Relaxed structures: Ir(111) on TiN(110) (rock salt structure)

The metal film is strained to fit the substrate, and the learned potential PET-MAD placed it. DFT then relaxed the substrate's upper half and the film's two nearest planes, with the rest of the film rigid.

The substrate's slab alone (30 N and 30 Ti atoms), relaxed in r2SCAN+rVV10:
60
Lattice="2.9876 4.2251 0 -8.9629 8.4503 0 0 0 27.2159" pbc="T T F"
N -4.482 4.226 5.5
N -1.494 4.226 5.5
N 1.494 4.226 5.5
N -7.469 8.451 5.5
N -4.482 8.451 5.5
Ti -1.494 2.112 5.639
Ti 1.494 2.112 5.639
Ti -4.482 6.337 5.639
Ti -1.494 6.337 5.639
Ti -4.482 10.562 5.639
N 0 2.112 6.949
Ti -2.989 4.225 6.859
Ti -0.001 4.225 6.859
Ti 2.987 4.225 6.859
N -5.975 6.338 6.949
N -2.988 6.338 6.949
N 0 6.338 6.949
Ti -5.976 8.45 6.859
Ti -2.988 8.45 6.859
N -5.975 10.563 6.949
Ti -1.494 2.113 8.447
Ti 1.494 2.113 8.447
N -4.481 4.225 8.447
N -1.494 4.225 8.447
N 1.494 4.225 8.447
Ti -4.482 6.338 8.447
Ti -1.494 6.338 8.447
N -7.469 8.45 8.447
N -4.481 8.45 8.447
Ti -4.481 10.563 8.447
N 0 2.112 9.945
N -5.975 6.337 9.945
N -2.988 6.338 9.945
N 0 6.338 9.945
N -5.975 10.563 9.945
Ti 0 0 9.971
Ti -2.987 4.225 9.971
Ti 0 4.225 9.971
Ti -5.975 8.45 9.971
Ti -2.987 8.45 9.971
Ti -1.494 2.112 11.543
Ti 1.494 2.112 11.543
N -1.494 4.225 11.459
N 1.494 4.225 11.459
Ti -4.482 6.337 11.543
Ti -1.494 6.337 11.543
N -7.469 8.45 11.459
N -4.482 8.45 11.459
N -1.494 8.45 11.459
Ti -4.482 10.562 11.543
Ti -2.988 4.224 12.769
Ti 0 4.224 12.769
Ti 2.987 4.224 12.769
Ti -5.976 8.45 12.769
Ti -2.988 8.45 12.769
N 0 2.112 12.901
N -5.975 6.337 12.901
N -2.988 6.337 12.901
N 0 6.337 12.901
N -5.975 10.563 12.901

The strained film alone (40 Ir atoms), relaxed in r2SCAN+rVV10:
40
Lattice="2.9876 4.2251 0 -8.9629 8.4503 0 0 0 27.2159" pbc="T T F"
Ir -0.006 0.028 15.122
Ir 1.488 2.141 15.122
Ir -1.201 2.563 15.122
Ir 0.293 4.676 15.122
Ir -2.396 5.099 15.122
Ir -5.085 5.521 15.122
Ir -0.902 7.211 15.122
Ir -3.591 7.634 15.122
Ir -6.28 8.056 15.122
Ir -4.786 10.169 15.122
Ir 0.05 1.594 17.3
Ir 1.543 3.707 17.3
Ir -1.145 4.129 17.3
Ir -3.834 4.552 17.3
Ir 0.348 6.242 17.3
Ir -2.341 6.664 17.3
Ir -5.029 7.087 17.3
Ir -7.718 7.509 17.3
Ir -3.536 9.199 17.3
Ir -6.224 9.622 17.3
Ir 0.116 3.152 19.476
Ir -2.573 3.575 19.476
Ir 1.61 5.265 19.476
Ir -1.079 5.687 19.476
Ir -3.768 6.11 19.476
Ir -6.457 6.532 19.476
Ir -2.274 8.223 19.476
Ir -4.963 8.645 19.476
Ir -7.652 9.068 19.476
Ir -6.158 11.18 19.476
Ir 1.41 2.166 21.69
Ir -1.278 2.589 21.69
Ir 2.904 4.279 21.69
Ir 0.215 4.702 21.69
Ir -2.473 5.124 21.69
Ir -5.162 5.547 21.69
Ir -0.98 7.237 21.69
Ir -3.668 7.659 21.69
Ir -6.357 8.082 21.69
Ir -4.864 10.194 21.69
